Relaxed structures: FeSi

Biaxial strain was applied to FeSi in the (001) plane. Positive strain is tensile. The atoms and the rest of the lattice relaxed, so that the only stress is the imposed one.

FeSi (Pm-3m), +1% biaxial strain in the (001) plane, relaxed in r2SCAN (our DFT code):
{"group": "P4/mmm", "cell": {"a": 2.754, "c": 2.712}, "sites": [["Fe", "1a", 0, 0, 0], ["Si", "1d", 0.5, 0.5, 0.5]]}

FeSi (Pm-3m), +1% biaxial strain in the (001) plane, relaxed in PBEsol (our DFT code):
{"group": "P4/mmm", "cell": {"a": 2.759, "c": 2.715}, "sites": [["Fe", "1a", 0, 0, 0], ["Si", "1d", 0.5, 0.5, 0.5]]}

FeSi (Pm-3m), +1% biaxial strain in the (001) plane, relaxed in HSE06 (our DFT code):
{"group": "P4/mmm", "cell": {"a": 2.738, "c": 2.697}, "sites": [["Fe", "1a", 0, 0, 0], ["Si", "1d", 0.5, 0.5, 0.5]]}

FeSi (Pm-3m), +1% biaxial strain in the (001) plane, relaxed in HISS (our DFT code):
{"group": "P4/mmm", "cell": {"a": 2.717, "c": 2.677}, "sites": [["Fe", "1a", 0, 0, 0], ["Si", "1d", 0.5, 0.5, 0.5]]}

FeSi (Pm-3m), +1% biaxial strain in the (001) plane, relaxed in LDA (CP2K):
{"group": "P4/mmm", "cell": {"a": 2.737, "c": 2.694}, "sites": [["Fe", "1a", 0, 0, 0], ["Si", "1d", 0.5, 0.5, 0.5]]}

FeSi (Pm-3m), +2% biaxial strain in the (001) plane, relaxed in r2SCAN (our DFT code):
{"group": "P4/mmm", "cell": {"a": 2.781, "c": 2.698}, "sites": [["Fe", "1a", 0, 0, 0], ["Si", "1d", 0.5, 0.5, 0.5]]}

FeSi (Pm-3m), +2% biaxial strain in the (001) plane, relaxed in PBEsol (our DFT code):
{"group": "P4/mmm", "cell": {"a": 2.786, "c": 2.7}, "sites": [["Fe", "1a", 0, 0, 0], ["Si", "1d", 0.5, 0.5, 0.5]]}

FeSi (Pm-3m), +2% biaxial strain in the (001) plane, relaxed in HSE06 (our DFT code):
{"group": "P4/mmm", "cell": {"a": 2.765, "c": 2.685}, "sites": [["Fe", "1a", 0, 0, 0], ["Si", "1d", 0.5, 0.5, 0.5]]}

FeSi (Pm-3m), +2% biaxial strain in the (001) plane, relaxed in HISS (our DFT code):
{"group": "P4/mmm", "cell": {"a": 2.744, "c": 2.665}, "sites": [["Fe", "1a", 0, 0, 0], ["Si", "1d", 0.5, 0.5, 0.5]]}

FeSi (Pm-3m), +2% biaxial strain in the (001) plane, relaxed in LDA (CP2K):
{"group": "P4/mmm", "cell": {"a": 2.764, "c": 2.679}, "sites": [["Fe", "1a", 0, 0, 0], ["Si", "1d", 0.5, 0.5, 0.5]]}

FeSi (Pm-3m), +3% biaxial strain in the (001) plane, relaxed in r2SCAN (our DFT code):
{"group": "P4/mmm", "cell": {"a": 2.808, "c": 2.685}, "sites": [["Fe", "1a", 0, 0, 0], ["Si", "1d", 0.5, 0.5, 0.5]]}

FeSi (Pm-3m), +3% biaxial strain in the (001) plane, relaxed in PBEsol (our DFT code):
{"group": "P4/mmm", "cell": {"a": 2.813, "c": 2.686}, "sites": [["Fe", "1a", 0, 0, 0], ["Si", "1d", 0.5, 0.5, 0.5]]}

FeSi (Pm-3m), +3% biaxial strain in the (001) plane, relaxed in LDA (VASP):
{"group": "P4/mmm", "cell": {"a": 2.8, "c": 2.672}, "sites": [["Fe", "1a", 0, 0, 0], ["Si", "1d", 0.5, 0.5, 0.5]]}

FeSi (Pm-3m), +3% biaxial strain in the (001) plane, relaxed in HSE06 (our DFT code):
{"group": "P4/mmm", "cell": {"a": 2.792, "c": 2.674}, "sites": [["Fe", "1a", 0, 0, 0], ["Si", "1d", 0.5, 0.5, 0.5]]}

FeSi (Pm-3m), +3% biaxial strain in the (001) plane, relaxed in HISS (our DFT code):
{"group": "P4/mmm", "cell": {"a": 2.77, "c": 2.654}, "sites": [["Fe", "1a", 0, 0, 0], ["Si", "1d", 0.5, 0.5, 0.5]]}

FeSi (Pm-3m), +3% biaxial strain in the (001) plane, other dimensions held, relaxed in r2SCAN (our DFT code):
{"group": "P4/mmm", "cell": {"a": 2.808, "c": 2.726}, "sites": [["Fe", "1a", 0, 0, 0], ["Si", "1d", 0.5, 0.5, 0.5]]}

FeSi (Pm-3m), +3% biaxial strain in the (001) plane, other dimensions held, relaxed in PBEsol (our DFT code):
{"group": "P4/mmm", "cell": {"a": 2.813, "c": 2.731}, "sites": [["Fe", "1a", 0, 0, 0], ["Si", "1d", 0.5, 0.5, 0.5]]}

FeSi (Pm-3m), +3% biaxial strain in the (001) plane, other dimensions held, relaxed in HSE06 (our DFT code):
{"group": "P4/mmm", "cell": {"a": 2.792, "c": 2.711}, "sites": [["Fe", "1a", 0, 0, 0], ["Si", "1d", 0.5, 0.5, 0.5]]}

FeSi (Pm-3m), +3% biaxial strain in the (001) plane, other dimensions held, relaxed in HISS (our DFT code):
{"group": "P4/mmm", "cell": {"a": 2.77, "c": 2.69}, "sites": [["Fe", "1a", 0, 0, 0], ["Si", "1d", 0.5, 0.5, 0.5]]}

FeSi (Pm-3m), +3% biaxial strain in the (001) plane, other dimensions held, relaxed in LDA (CP2K):
{"group": "P4/mmm", "cell": {"a": 2.791, "c": 2.71}, "sites": [["Fe", "1a", 0, 0, 0], ["Si", "1d", 0.5, 0.5, 0.5]]}
